Relaxed structures from a DFT study of an adlayer of Me-amd on Ni/Si-terminated NiSi(111)

They can include metastable forms and reference structures, such as a clean host or a free molecule. Learned potentials proposed many of the starting structures, and made any amorphous part.

A slab (C16H36N8Ni42Si48), relaxed in rev-vdW-DF2 with the first 51 atoms held:
150
Lattice="12.2077 0 0 -3.6401 9.4845 0 0 0 27.5" pbc="T T F"
Si 10.925 0.632 6
Si 5.643 3.794 6
Si 0.36 6.955 6
Ni 10.224 2.833 6.214
Ni 4.942 5.995 6.214
Ni -0.341 9.156 6.214
Si 5.426 0.475 6.349
Si 0.144 3.637 6.349
Si 7.069 6.798 6.349
Si 1.746 1.488 6.425
Si 8.671 4.65 6.425
Si 3.389 7.811 6.425
Ni 3.874 2.291 6.56
Ni -1.409 5.453 6.56
Ni 5.516 8.614 6.56
Si 8.455 1.331 6.774
Si 3.172 4.492 6.774
Si -2.11 7.654 6.774
Ni 6.365 2.25 7.511
Ni 1.083 5.412 7.511
Ni 8.008 8.573 7.511
Ni -0.119 1.743 7.78
Ni 6.806 4.905 7.78
Ni 1.523 8.066 7.78
Si 9.998 2.662 8.517
Si 4.716 5.824 8.517
Si -0.567 8.985 8.517
Ni 2.372 1.702 8.731
Ni 9.297 4.863 8.731
Ni 4.015 8.025 8.731
Si 6.102 0.357 8.942
Si 4.499 2.505 8.866
Si 0.82 3.518 8.942
Si -0.783 5.667 8.866
Si 7.745 6.68 8.942
Si 6.142 8.828 8.866
Ni 8.229 1.16 9.077
Ni 2.947 4.321 9.077
Ni -2.336 7.483 9.077
Si 0.603 0.2 9.291
Si 7.528 3.361 9.291
Si 2.246 6.522 9.291
Ni 10.721 1.119 10.028
Ni 5.438 4.28 10.028
Ni 0.156 7.441 10.028
Ni 4.236 0.612 10.296
Ni -1.046 3.773 10.296
Ni 5.879 6.934 10.296
Si 2.147 1.531 11.033
Si 9.072 4.692 11.033
Si 3.789 7.854 11.033
Ni 6.689 0.558 11.273
Ni 1.417 3.75 11.281
Ni 8.359 6.887 11.266
Si 8.86 1.34 11.403
Si 3.573 4.525 11.404
Si -0.139 5.564 11.376
Si -1.709 7.689 11.407
Si 5.133 2.387 11.46
Ni 7.3 3.135 11.543
Ni 2.037 6.311 11.519
Si 6.833 8.709 11.456
Ni 0.421 0.007 11.576
Si -0.297 2.207 11.681
Si 1.302 8.522 11.849
Si 6.628 5.363 11.881
Ni 9.754 3.137 12.577
Ni 4.553 6.318 12.603
Ni 4.943 8.939 12.839
Ni -0.862 9.379 12.784
Ni 3.21 2.629 12.905
Ni -1.976 5.768 12.858
Ni 0.542 5.601 13.503
Si 6.536 0.256 13.629
Si 8.252 6.69 13.609
Ni 5.719 2.467 13.674
Ni 7.509 8.907 13.671
Ni -0.538 1.878 13.809
Si 7.814 3.296 13.822
Si 2.602 6.36 13.801
Si 9.518 1.22 13.946
Si 4.314 4.372 13.863
Si 1.036 0.347 14.106
Si 1.331 3.447 14.072
Si -1.015 4.085 14.122
Si -0.978 7.334 14.11
Ni 1.153 8.179 14.11
Ni 6.447 5.189 14.228
Si 4.078 0.981 14.277
Si 5.883 7.436 14.261
N 1.34 0.477 15.988
N 1.273 3.694 16.027
N -1.051 3.855 15.97
H 9.082 4.027 16.042
H 9.062 6.833 15.972
N -1.093 7.215 15.975
N 1.127 7.819 16.049
H 8.632 0.043 16.055
N 3.617 1.068 16.084
H 3.357 3.771 16.096
N 5.69 7.558 16.098
H 8.026 9.094 16.127
N 6.349 5.35 16.241
H 5.657 1.428 16.303
H 2.958 8.735 16.303
H 6.767 3.321 16.412
H 3.015 6.991 16.517
H 9.686 2.447 16.574
C 9.885 3.536 16.609
C 0.076 0.314 16.704
C 2.438 0.793 16.674
H -0.481 1.265 16.734
C 0.102 3.758 16.669
C -2.309 6.854 16.686
C 0.059 7.384 16.676
C 2.404 7.89 16.724
C 2.505 3.971 16.76
C 6.031 6.474 16.844
C 5.395 8.811 16.785
C 4.773 1.323 16.947
C 6.606 4.183 17.071
H 2.566 5.031 17.059
H -2.242 5.859 17.144
H 6.292 9.268 17.234
H 4.656 2.264 17.504
H -2.561 7.578 17.476
H 4.655 8.674 17.586
H 4.952 0.504 17.658
H 2.627 3.345 17.657
H 9.833 3.872 17.654
H 5.753 3.96 17.736
H 7.503 4.302 17.705
H -3.442 9.411 17.724
H 2.333 8.023 17.818
C 2.34 0.845 18.187
C 0.011 3.683 18.177
C 0.121 7.061 18.154
H 0.885 6.293 18.342
C 6.03 6.621 18.348
H 1.483 1.452 18.5
H -0.412 2.712 18.486
H -0.832 6.7 18.549
H -0.653 4.457 18.581
H 6.516 7.56 18.649
H -1.457 9.319 18.595
H 3.235 1.256 18.658
H 0.987 3.797 18.655
H 4.998 6.655 18.736
H 0.415 7.947 18.738
H 6.548 5.793 18.84

A slab (C16H36N8Ni42Si48), relaxed in rev-vdW-DF2 with the first 51 atoms held:
150
Lattice="12.2077 0 0 -3.6401 9.4845 0 0 0 27.5" pbc="T T F"
Si 10.925 0.632 6
Si 5.643 3.794 6
Si 0.36 6.955 6
Ni 10.224 2.833 6.214
Ni 4.942 5.995 6.214
Ni -0.341 9.156 6.214
Si 5.426 0.475 6.349
Si 0.144 3.637 6.349
Si 7.069 6.798 6.349
Si 1.746 1.488 6.425
Si 8.671 4.65 6.425
Si 3.389 7.811 6.425
Ni 3.874 2.291 6.56
Ni -1.409 5.453 6.56
Ni 5.516 8.614 6.56
Si 8.455 1.331 6.774
Si 3.172 4.492 6.774
Si -2.11 7.654 6.774
Ni 6.365 2.25 7.511
Ni 1.083 5.412 7.511
Ni 8.008 8.573 7.511
Ni -0.119 1.743 7.78
Ni 6.806 4.905 7.78
Ni 1.523 8.066 7.78
Si 9.998 2.662 8.517
Si 4.716 5.824 8.517
Si -0.567 8.985 8.517
Ni 2.372 1.702 8.731
Ni 9.297 4.863 8.731
Ni 4.015 8.025 8.731
Si 6.102 0.357 8.942
Si 4.499 2.505 8.866
Si 0.82 3.518 8.942
Si -0.783 5.667 8.866
Si 7.745 6.68 8.942
Si 6.142 8.828 8.866
Ni 8.229 1.16 9.077
Ni 2.947 4.321 9.077
Ni -2.336 7.483 9.077
Si 0.603 0.2 9.291
Si 7.528 3.361 9.291
Si 2.246 6.522 9.291
Ni 10.721 1.119 10.028
Ni 5.438 4.28 10.028
Ni 0.156 7.441 10.028
Ni 4.236 0.612 10.296
Ni -1.046 3.773 10.296
Ni 5.879 6.934 10.296
Si 2.147 1.531 11.033
Si 9.072 4.692 11.033
Si 3.789 7.854 11.033
Ni 6.713 0.569 11.283
Ni 1.43 3.742 11.256
Ni 8.34 6.902 11.279
Si 8.857 1.332 11.413
Si 5.13 2.397 11.446
Si 3.57 4.511 11.432
Si -1.712 7.648 11.4
Ni 7.293 3.14 11.516
Si -0.065 5.544 11.481
Si 6.813 8.705 11.504
Ni 0.405 0.006 11.595
Ni 2.067 6.322 11.591
Si -0.262 2.209 11.672
Si 6.609 5.374 11.737
Si 1.333 8.534 11.715
Ni 9.816 3.079 12.592
Ni -0.818 9.432 12.608
Ni 4.414 6.264 12.745
Ni -1.952 5.676 12.81
Ni 3.256 2.61 12.894
Ni 4.997 9.014 12.979
Si 6.538 0.193 13.646
Ni 5.806 2.434 13.627
Si 8.197 6.504 13.641
Si 7.86 3.381 13.739
Ni -0.227 1.811 13.83
Ni 0.554 5.623 13.755
Ni 7.495 8.794 13.755
Ni 6.369 5.01 13.895
Si -1.028 7.433 13.88
Ni 1.113 8.155 13.852
Si 9.797 1.265 14.068
Si 2.647 6.532 14.123
Si 4.175 0.914 14.166
Si 1.511 3.498 14.197
Si -1.016 3.986 14.168
Si 4.25 4.161 14.188
Si 5.812 7.263 14.245
Si -2.525 9.455 14.17
N 10.316 4.042 15.83
N 9.44 1.846 15.854
N 3.904 0.695 16.01
H -1.076 5.95 16.027
N 3.023 6.783 16.018
N 1.637 0.068 16.052
N 1.827 3.341 16.108
N 4.083 3.968 16.076
H 6.111 4.447 16.146
N 5.358 7.174 16.074
H 5.202 9.369 16.107
H 5.792 1.526 16.168
H 1.126 5.963 16.218
H -0.004 2.373 16.293
H 7.403 6.967 16.342
H 8.179 9.229 16.274
C 9.592 3.064 16.404
C -1.823 5.322 16.531
H 9.419 5.856 16.473
C 2.822 0.204 16.646
C 8.775 0.828 16.655
C 2.971 3.615 16.739
C 4.142 7.103 16.664
C 5.141 0.873 16.768
H 7.705 1.044 16.792
C 1.807 6.59 16.813
C 0.713 2.899 16.94
C 5.301 4.191 16.851
C -3.115 9.096 16.874
H 2.039 9.406 16.916
C 6.525 7.216 16.953
H 1.279 7.538 17.002
H -3.028 8.025 17.128
H 5.615 3.298 17.41
H 0.201 3.751 17.424
H 6.689 8.212 17.392
H 9.25 0.713 17.645
H 5.192 5.018 17.566
H -1.531 5.205 17.59
H 4.965 1.349 17.744
H 1.038 2.201 17.724
C 8.922 3.372 17.723
H 8.453 4.365 17.683
H 0.424 0.186 17.809
H 2.014 6.092 17.773
H 6.458 6.483 17.774
H 8.143 2.647 17.97
C 4.051 7.435 18.143
H -1.079 8.154 18.118
C -0.69 9.184 18.069
C 3.003 3.527 18.253
H 3.126 7.99 18.35
H 0.341 9.172 18.43
H 4.895 8.05 18.469
H 3.078 2.479 18.585
H 9.651 3.386 18.552
H 2.085 3.939 18.689
H 3.855 4.064 18.678
H 2.348 0.294 18.774
H 4.032 6.532 18.775

A slab (C20H45N10Ni42Si48), relaxed in rev-vdW-DF2 with the first 51 atoms held:
165
Lattice="12.2077 0 0 -3.6401 9.4845 0 0 0 27.5" pbc="T T F"
Si 10.925 0.632 6
Si 5.643 3.794 6
Si 0.36 6.955 6
Ni 10.224 2.833 6.214
Ni 4.942 5.995 6.214
Ni -0.341 9.156 6.214
Si 5.426 0.475 6.349
Si 0.144 3.637 6.349
Si 7.069 6.798 6.349
Si 1.746 1.488 6.425
Si 8.671 4.65 6.425
Si 3.389 7.811 6.425
Ni 3.874 2.291 6.56
Ni -1.409 5.453 6.56
Ni 5.516 8.614 6.56
Si 8.455 1.331 6.774
Si 3.172 4.492 6.774
Si -2.11 7.654 6.774
Ni 6.365 2.25 7.511
Ni 1.083 5.412 7.511
Ni 8.008 8.573 7.511
Ni -0.119 1.743 7.78
Ni 6.806 4.905 7.78
Ni 1.523 8.066 7.78
Si 9.998 2.662 8.517
Si 4.716 5.824 8.517
Si -0.567 8.985 8.517
Ni 2.372 1.702 8.731
Ni 9.297 4.863 8.731
Ni 4.015 8.025 8.731
Si 6.102 0.357 8.942
Si 4.499 2.505 8.866
Si 0.82 3.518 8.942
Si -0.783 5.667 8.866
Si 7.745 6.68 8.942
Si 6.142 8.828 8.866
Ni 8.229 1.16 9.077
Ni 2.947 4.321 9.077
Ni -2.336 7.483 9.077
Si 0.603 0.2 9.291
Si 7.528 3.361 9.291
Si 2.246 6.522 9.291
Ni 10.721 1.119 10.028
Ni 5.438 4.28 10.028
Ni 0.156 7.441 10.028
Ni 4.236 0.612 10.296
Ni -1.046 3.773 10.296
Ni 5.879 6.934 10.296
Si 2.147 1.531 11.033
Si 9.072 4.692 11.033
Si 3.789 7.854 11.033
Ni 1.469 3.771 11.21
Ni 8.37 6.896 11.223
Ni 6.687 0.569 11.282
Si 8.838 1.358 11.392
Si 3.597 4.544 11.424
Si -0.121 5.561 11.439
Si -1.697 7.724 11.433
Si 6.778 8.71 11.438
Si 5.134 2.391 11.452
Ni 7.281 3.13 11.475
Ni 0.388 0.023 11.583
Ni 2.028 6.345 11.583
Si -0.237 2.237 11.655
Si 6.592 5.373 11.843
Si 1.27 8.551 11.763
Ni 9.808 3.102 12.585
Ni 4.382 6.27 12.812
Ni 3.357 2.616 12.919
Ni -1.979 5.734 12.869
Ni 4.882 9.061 12.92
Ni -0.927 9.429 12.904
Si 1.349 3.488 13.533
Si 8.255 6.795 13.535
Si 6.446 0.185 13.636
Si 7.827 3.479 13.622
Ni 7.289 8.905 13.638
Ni 5.79 2.488 13.652
Ni 0.426 5.629 13.678
Ni -0.332 1.722 13.761
Ni 1.075 8.136 13.902
Si 9.62 1.323 14.06
Si 4.339 4.335 14.14
Ni 6.54 5.277 14.12
Si 2.494 6.365 14.123
Si -0.97 3.906 14.174
Si -1.103 7.404 14.172
Si 5.727 7.422 14.24
Si -2.838 9.262 14.234
Si 4.238 0.917 14.442
H 2.083 2.03 15.385
H 7.338 1.106 15.74
N 9.242 1.973 15.83
H 8.734 4.464 15.839
N -1.073 3.344 15.987
N 4.133 4.486 16.025
N 7.047 5.633 16.032
N 2.671 6.288 16.005
H -0.002 5.81 16.092
N -1.395 7.314 16.051
N 5.62 7.402 16.075
H 1.086 7.638 16.105
N -2.945 8.996 16.121
N 3.718 1.041 16.249
H 11.508 1.004 16.157
H 5.472 2.904 16.151
H 0.901 3.994 16.225
H 4.16 8.844 16.156
C 7.919 1.748 16.399
C 2.494 1.817 16.379
H 7.365 2.686 16.463
C 10.108 2.683 16.569
C 8.186 4.984 16.632
C 3.397 5.396 16.674
C -0.782 6.215 16.748
C 6.448 6.567 16.732
C 1.936 7.31 16.727
C 11.859 0.216 16.828
C 0.101 3.559 16.838
C 5.001 3.629 16.824
C -2.228 8.077 16.753
C 4.895 8.391 16.823
H 1.73 1.273 16.928
H 2.665 2.778 16.883
H -1.52 5.425 16.928
H 2.524 8.213 16.878
H 7.367 9.045 17.037
H 8.869 5.713 17.082
H 0.446 2.609 17.247
H 5.55 9.188 17.209
H 5.788 4.207 17.326
H 7.958 1.287 17.387
H 7.905 4.256 17.413
C 4.327 0.799 17.466
N 5.598 0.569 17.581
H 4.444 3.078 17.585
H -0.095 4.229 17.689
H -0.333 6.506 17.707
H 1.558 6.964 17.698
H 4.364 7.949 17.677
H -0.002 0.664 17.776
C 10.006 2.736 18.079
C 3.318 5.368 18.187
C 6.612 6.724 18.226
C -2.322 7.871 18.248
H 9.032 2.401 18.444
H 10.774 2.097 18.546
H 10.176 3.758 18.453
H 2.376 4.876 18.49
H 9.542 6.856 18.496
H 6.974 7.724 18.508
H 2.401 0.875 18.572
H 4.142 4.812 18.64
H 7.295 5.978 18.642
H 3.304 6.377 18.614
C 3.479 0.91 18.732
H 5.638 6.599 18.719
H -1.327 7.98 18.7
H -2.997 8.581 18.731
H 7.221 0.201 18.848
C 6.132 0.35 18.907
H 3.702 1.859 19.253
H 3.749 0.106 19.431
H 2.082 8.936 19.417
H 5.965 1.206 19.593

A slab (C20H45N10Ni42Si48), relaxed in rev-vdW-DF2 with the first 51 atoms held:
165
Lattice="12.2077 0 0 -3.6401 9.4845 0 0 0 27.5" pbc="T T F"
Si 10.925 0.632 6
Si 5.643 3.794 6
Si 0.36 6.955 6
Ni 10.224 2.833 6.214
Ni 4.942 5.995 6.214
Ni -0.341 9.156 6.214
Si 5.426 0.475 6.349
Si 0.144 3.637 6.349
Si 7.069 6.798 6.349
Si 1.746 1.488 6.425
Si 8.671 4.65 6.425
Si 3.389 7.811 6.425
Ni 3.874 2.291 6.56
Ni -1.409 5.453 6.56
Ni 5.516 8.614 6.56
Si 8.455 1.331 6.774
Si 3.172 4.492 6.774
Si -2.11 7.654 6.774
Ni 6.365 2.25 7.511
Ni 1.083 5.412 7.511
Ni 8.008 8.573 7.511
Ni -0.119 1.743 7.78
Ni 6.806 4.905 7.78
Ni 1.523 8.066 7.78
Si 9.998 2.662 8.517
Si 4.716 5.824 8.517
Si -0.567 8.985 8.517
Ni 2.372 1.702 8.731
Ni 9.297 4.863 8.731
Ni 4.015 8.025 8.731
Si 6.102 0.357 8.942
Si 4.499 2.505 8.866
Si 0.82 3.518 8.942
Si -0.783 5.667 8.866
Si 7.745 6.68 8.942
Si 6.142 8.828 8.866
Ni 8.229 1.16 9.077
Ni 2.947 4.321 9.077
Ni -2.336 7.483 9.077
Si 0.603 0.2 9.291
Si 7.528 3.361 9.291
Si 2.246 6.522 9.291
Ni 10.721 1.119 10.028
Ni 5.438 4.28 10.028
Ni 0.156 7.441 10.028
Ni 4.236 0.612 10.296
Ni -1.046 3.773 10.296
Ni 5.879 6.934 10.296
Si 2.147 1.531 11.033
Si 9.072 4.692 11.033
Si 3.789 7.854 11.033
Ni 6.688 0.563 11.205
Ni 1.467 3.765 11.277
Ni 8.335 6.875 11.261
Si 8.829 1.303 11.399
Si 3.645 4.55 11.414
Si -0.14 5.576 11.404
Si -1.739 7.665 11.404
Si 5.118 2.397 11.483
Ni 7.27 3.114 11.477
Si 6.789 8.692 11.513
Ni 0.384 0.007 11.574
Si -0.255 2.224 11.626
Ni 2.044 6.333 11.632
Si 1.316 8.53 11.785
Si 6.549 5.356 11.895
Ni 9.729 3.089 12.558
Ni 4.535 6.364 12.62
Ni -0.873 9.383 12.728
Ni 3.298 2.684 12.942
Ni -1.972 5.719 12.916
Ni 4.929 8.995 12.984
Si 6.513 0.3 13.535
Si 1.181 3.182 13.585
Si 7.789 3.541 13.614
Ni 0.495 5.417 13.577
Si 8.231 6.665 13.588
Ni -0.54 1.744 13.71
Ni 5.758 2.507 13.718
Si 2.734 5.353 13.705
Ni 7.476 8.834 13.731
Si 9.527 1.26 14.027
Si -0.892 7.345 14.04
Ni 1.251 8.09 13.969
Si 1.024 0.21 14.102
Si 4.136 0.906 14.209
Si -1.134 3.913 14.192
Ni 6.397 5.22 14.236
Si 5.806 7.419 14.378
Si 4.444 4.089 14.769
N 9.068 1.877 15.766
H 8.699 4.472 15.845
N 1.342 7.576 15.847
H 7.518 0.499 15.897
H 6.999 2.174 15.898
H 2.027 3.225 15.934
N -0.943 7.329 15.909
H 3.344 8.092 15.872
N 1.365 0.559 15.955
N 3.7 0.845 16.002
N 10.758 3.482 16.005
H 9.185 7.365 16.003
H 11.533 0.217 16.093
N 6.954 5.484 16.114
H 5.684 0.364 16.253
C 7.768 1.489 16.288
N 5.829 7.457 16.268
H 9.332 0.011 16.401
H -0.047 4.95 16.364
H 1.928 4.929 16.364
H 3.069 6.45 16.39
C 9.876 2.617 16.544
C 2.654 7.47 16.453
C 2.509 0.791 16.606
C 2.416 3.983 16.64
N 3.87 4.034 16.552
C 7.948 4.594 16.632
C 0.257 7.332 16.55
C 0.136 0.584 16.739
C -2.168 7.153 16.662
C 4.892 0.813 16.848
H 7.487 3.639 16.889
C -0.601 4.202 16.939
C 6.542 6.47 16.856
H -0.109 1.608 17.044
H -2.283 6.128 17.034
C 5.659 8.647 17.072
H 5.206 1.819 17.16
H 7.711 1.468 17.384
H 0.121 3.54 17.441
H 8.456 4.987 17.524
H -2.227 7.837 17.523
H 2.68 7.796 17.509
H 2.092 3.687 17.645
H 4.716 8.653 17.646
H -3.449 9.432 17.637
H 4.751 0.176 17.731
H -1.19 4.703 17.721
C 4.479 4.091 17.805
H 6.487 8.796 17.778
N 5.603 3.497 18.035
C 0.343 7.029 18.032
C 2.473 1.012 18.106
C 9.839 2.473 18.05
H 0.948 6.127 18.205
C 6.87 6.575 18.331
H 1.551 1.521 18.407
H 3.323 1.622 18.43
H 9.303 1.569 18.353
H 10.858 2.398 18.453
H 9.367 3.334 18.55
H 3.011 5.555 18.494
H -0.639 6.866 18.486
H 7.741 7.23 18.509
H 0.839 7.847 18.578
H 2.51 0.056 18.655
H 7.092 5.596 18.755
C 3.729 4.839 18.903
H 6.024 7.002 18.883
H 7.245 3.337 19.318
C 6.144 3.392 19.366
H 4.443 5.397 19.524
H 3.192 4.152 19.578
H 5.809 2.442 19.831
H 5.883 4.199 20.076

A slab (C20H45N10Ni42Si48), relaxed in rev-vdW-DF2 with the first 51 atoms held:
165
Lattice="12.2077 0 0 -3.6401 9.4845 0 0 0 27.5" pbc="T T F"
Si 10.925 0.632 6
Si 5.643 3.794 6
Si 0.36 6.955 6
Ni 10.224 2.833 6.214
Ni 4.942 5.995 6.214
Ni -0.341 9.156 6.214
Si 5.426 0.475 6.349
Si 0.144 3.637 6.349
Si 7.069 6.798 6.349
Si 1.746 1.488 6.425
Si 8.671 4.65 6.425
Si 3.389 7.811 6.425
Ni 3.874 2.291 6.56
Ni -1.409 5.453 6.56
Ni 5.516 8.614 6.56
Si 8.455 1.331 6.774
Si 3.172 4.492 6.774
Si -2.11 7.654 6.774
Ni 6.365 2.25 7.511
Ni 1.083 5.412 7.511
Ni 8.008 8.573 7.511
Ni -0.119 1.743 7.78
Ni 6.806 4.905 7.78
Ni 1.523 8.066 7.78
Si 9.998 2.662 8.517
Si 4.716 5.824 8.517
Si -0.567 8.985 8.517
Ni 2.372 1.702 8.731
Ni 9.297 4.863 8.731
Ni 4.015 8.025 8.731
Si 6.102 0.357 8.942
Si 4.499 2.505 8.866
Si 0.82 3.518 8.942
Si -0.783 5.667 8.866
Si 7.745 6.68 8.942
Si 6.142 8.828 8.866
Ni 8.229 1.16 9.077
Ni 2.947 4.321 9.077
Ni -2.336 7.483 9.077
Si 0.603 0.2 9.291
Si 7.528 3.361 9.291
Si 2.246 6.522 9.291
Ni 10.721 1.119 10.028
Ni 5.438 4.28 10.028
Ni 0.156 7.441 10.028
Ni 4.236 0.612 10.296
Ni -1.046 3.773 10.296
Ni 5.879 6.934 10.296
Si 2.147 1.531 11.033
Si 9.072 4.692 11.033
Si 3.789 7.854 11.033
Ni 6.688 0.563 11.205
Ni 1.467 3.765 11.277
Ni 8.335 6.875 11.261
Si 8.83 1.303 11.399
Si 3.645 4.55 11.415
Si -0.14 5.576 11.404
Si -1.739 7.666 11.404
Si 5.118 2.397 11.483
Ni 7.27 3.114 11.476
Si 6.79 8.692 11.513
Ni 0.384 0.007 11.574
Si -0.254 2.225 11.626
Ni 2.044 6.333 11.632
Si 1.316 8.53 11.785
Si 6.549 5.356 11.895
Ni 9.729 3.089 12.558
Ni 4.536 6.365 12.621
Ni -0.873 9.383 12.728
Ni 3.299 2.683 12.942
Ni -1.971 5.719 12.916
Ni 4.929 8.995 12.984
Si 6.514 0.301 13.535
Si 1.182 3.183 13.584
Si 7.789 3.541 13.614
Ni 0.495 5.418 13.577
Si 8.232 6.667 13.588
Ni -0.539 1.744 13.71
Ni 5.759 2.507 13.717
Si 2.733 5.358 13.706
Ni 7.477 8.835 13.732
Si 9.528 1.261 14.027
Si -0.891 7.346 14.04
Ni 1.253 8.09 13.969
Si 1.025 0.211 14.102
Si 4.137 0.907 14.209
Si -1.133 3.914 14.192
Ni 6.398 5.221 14.235
Si 5.807 7.42 14.379
Si 4.445 4.092 14.766
N 9.07 1.878 15.767
H 8.701 4.472 15.841
N 1.344 7.578 15.848
H 7.518 0.501 15.897
H 7.001 2.177 15.9
H 2.028 3.229 15.933
N -0.941 7.331 15.909
H 3.346 8.095 15.873
N 1.366 0.561 15.954
N 3.701 0.847 16.002
N 10.76 3.483 16.005
H 9.186 7.367 16.003
H 11.534 0.218 16.093
N 6.959 5.486 16.113
H 5.685 0.366 16.253
C 7.77 1.491 16.288
N 5.832 7.458 16.269
H 9.329 0.011 16.403
H 1.929 4.933 16.365
H -0.046 4.952 16.363
H 3.071 6.454 16.392
C 9.878 2.619 16.544
C 2.656 7.473 16.454
C 2.51 0.794 16.605
C 2.418 3.986 16.639
N 3.872 4.037 16.551
C 7.952 4.595 16.63
C 0.258 7.334 16.551
C 0.137 0.587 16.739
C -2.167 7.157 16.663
C 4.893 0.816 16.847
H 7.49 3.641 16.889
C -0.6 4.204 16.939
C 6.547 6.472 16.856
H -0.109 1.611 17.041
H -2.281 6.133 17.038
C 5.66 8.647 17.074
H 5.207 1.822 17.159
H 7.713 1.469 17.384
H 0.123 3.543 17.441
H 8.463 4.989 17.52
H -2.225 7.843 17.522
H 2.68 7.8 17.51
H 2.095 3.69 17.645
H 4.718 8.651 17.649
H -3.448 9.437 17.638
H 4.752 0.18 17.731
H -1.19 4.705 17.72
C 4.482 4.096 17.803
H 6.489 8.798 17.777
N 5.605 3.502 18.034
C 0.344 7.033 18.033
C 2.473 1.017 18.105
C 9.841 2.474 18.051
H 0.949 6.131 18.207
C 6.88 6.579 18.329
H 1.552 1.528 18.405
H 3.325 1.626 18.429
H 9.308 1.569 18.353
H 10.86 2.403 18.454
H 9.366 3.334 18.55
H 3.011 5.558 18.493
H -0.638 6.869 18.486
H 7.749 7.237 18.504
H 0.839 7.851 18.578
H 2.51 0.061 18.655
H 7.107 5.601 18.753
C 3.732 4.844 18.901
H 6.034 7.003 18.885
H 7.242 3.314 19.318
C 6.144 3.4 19.366
H 4.446 5.404 19.52
H 3.198 4.156 19.579
H 5.782 2.468 19.847
H 5.906 4.225 20.065

A slab (C20H45N10Ni42Si48), relaxed in rev-vdW-DF2 with the first 51 atoms held:
165
Lattice="12.2077 0 0 -3.6401 9.4845 0 0 0 27.5" pbc="T T F"
Si 10.925 0.632 6
Si 5.643 3.794 6
Si 0.36 6.955 6
Ni 10.224 2.833 6.214
Ni 4.942 5.995 6.214
Ni -0.341 9.156 6.214
Si 5.426 0.475 6.349
Si 0.144 3.637 6.349
Si 7.069 6.798 6.349
Si 1.746 1.488 6.425
Si 8.671 4.65 6.425
Si 3.389 7.811 6.425
Ni 3.874 2.291 6.56
Ni -1.409 5.453 6.56
Ni 5.516 8.614 6.56
Si 8.455 1.331 6.774
Si 3.172 4.492 6.774
Si -2.11 7.654 6.774
Ni 6.365 2.25 7.511
Ni 1.083 5.412 7.511
Ni 8.008 8.573 7.511
Ni -0.119 1.743 7.78
Ni 6.806 4.905 7.78
Ni 1.523 8.066 7.78
Si 9.998 2.662 8.517
Si 4.716 5.824 8.517
Si -0.567 8.985 8.517
Ni 2.372 1.702 8.731
Ni 9.297 4.863 8.731
Ni 4.015 8.025 8.731
Si 6.102 0.357 8.942
Si 4.499 2.505 8.866
Si 0.82 3.518 8.942
Si -0.783 5.667 8.866
Si 7.745 6.68 8.942
Si 6.142 8.828 8.866
Ni 8.229 1.16 9.077
Ni 2.947 4.321 9.077
Ni -2.336 7.483 9.077
Si 0.603 0.2 9.291
Si 7.528 3.361 9.291
Si 2.246 6.522 9.291
Ni 10.721 1.119 10.028
Ni 5.438 4.28 10.028
Ni 0.156 7.441 10.028
Ni 4.236 0.612 10.296
Ni -1.046 3.773 10.296
Ni 5.879 6.934 10.296
Si 2.147 1.531 11.033
Si 9.072 4.692 11.033
Si 3.789 7.854 11.033
Ni 6.696 0.588 11.241
Ni 1.414 3.717 11.248
Ni 8.381 6.904 11.215
Si 8.843 1.36 11.378
Si 3.554 4.541 11.409
Si -1.679 7.732 11.407
Si 6.815 8.72 11.393
Ni 0.401 0.01 11.513
Si 5.126 2.402 11.456
Ni 7.296 3.158 11.54
Si -0.103 5.537 11.568
Ni 2.013 6.352 11.64
Si 6.63 5.384 11.731
Si 1.332 8.567 11.726
Si -0.391 2.204 11.893
Ni 9.689 3.105 12.629
Ni 4.449 6.311 12.696
Ni 2.84 -0.001 12.784
Ni 4.928 8.956 12.776
Ni 3.283 2.638 12.904
Ni -1.991 5.876 12.867
Si 1.176 3.513 13.546
Si 8.178 6.715 13.544
Si 6.572 0.336 13.61
Ni 7.448 8.967 13.55
Si 0.871 0.497 13.723
Ni 5.732 2.543 13.661
Si 7.786 3.42 13.811
Ni 6.424 5.186 13.904
Ni 1.23 8.228 13.888
Ni 0.421 5.718 14.016
Si 4.274 4.393 14.081
Si 2.649 6.408 14.125
Si -0.986 7.553 14.063
Si 9.407 0.996 14.186
Ni -0.712 2.075 14.246
Si 5.887 7.461 14.203
Si -1.407 4.242 14.272
Si 4.251 0.955 14.428
H 2.669 2.857 15.433
H 8.983 5.892 15.743
N -1.201 7.515 15.9
H 9.056 8.198 15.938
N 8.856 0.612 15.99
H 1.532 1.665 15.983
N 10.155 4.208 15.996
N 4.385 4.604 15.982
N 0.3 5.788 16.037
N 3.123 6.543 15.964
N 5.92 7.856 16.024
H 1.71 8.069 16.044
H 8.076 2.547 16.061
H 5.547 2.875 16.087
N 3.617 1.176 16.202
C 2.504 2.117 16.223
H 1.814 4.406 16.172
H 6.761 5.973 16.184
N 11.214 2.201 16.271
H 11.678 0.213 16.525
C 9.18 5.142 16.514
C -2.224 8.319 16.52
H -1.952 9.375 16.487
C 3.809 5.617 16.64
C -0.444 6.679 16.648
C 8.068 1.636 16.674
H 8.228 4.625 16.726
C 2.535 7.67 16.656
C 5.516 8.976 16.654
H 7.02 1.308 16.783
C 10.577 3.216 16.81
C 5.213 3.681 16.752
C 1.015 4.795 16.798
C 6.63 6.86 16.819
H 3.249 8.495 16.751
C 11.628 1.12 17.135
H 0.378 3.942 17.063
H 6.116 4.181 17.149
H 7.626 7.224 17.116
H 2.438 2.655 17.175
H 9.508 5.652 17.432
C 4.079 0.874 17.469
H 0.408 1.306 17.582
H 4.669 3.238 17.597
H 2.13 7.418 17.645
H -2.421 8.037 17.565
N 5.313 0.564 17.701
H 8.462 1.886 17.667
H 1.455 5.183 17.727
H 6.092 6.572 17.727
H 10.933 0.944 17.962
C 3.877 5.601 18.154
C -0.446 6.867 18.151
C 5.463 8.914 18.168
C 10.358 3.397 18.299
H 2.055 0.893 18.351
H -0.252 7.922 18.379
H 9.305 3.597 18.539
H 3.275 4.758 18.531
H 4.895 5.425 18.522
H 4.712 8.188 18.507
H 8.864 0.393 18.621
C 3.103 1.009 18.638
H -1.275 4.274 18.636
H 0.323 6.263 18.642
H 3.495 6.518 18.61
H -1.409 6.606 18.615
H 6.432 8.586 18.57
H 10.692 2.54 18.888
H 6.81 0.197 19.099
C 5.723 0.336 19.068
H 3.213 1.994 19.127
H 3.329 0.259 19.406
H 1.634 8.913 19.528
H 5.487 1.183 19.744
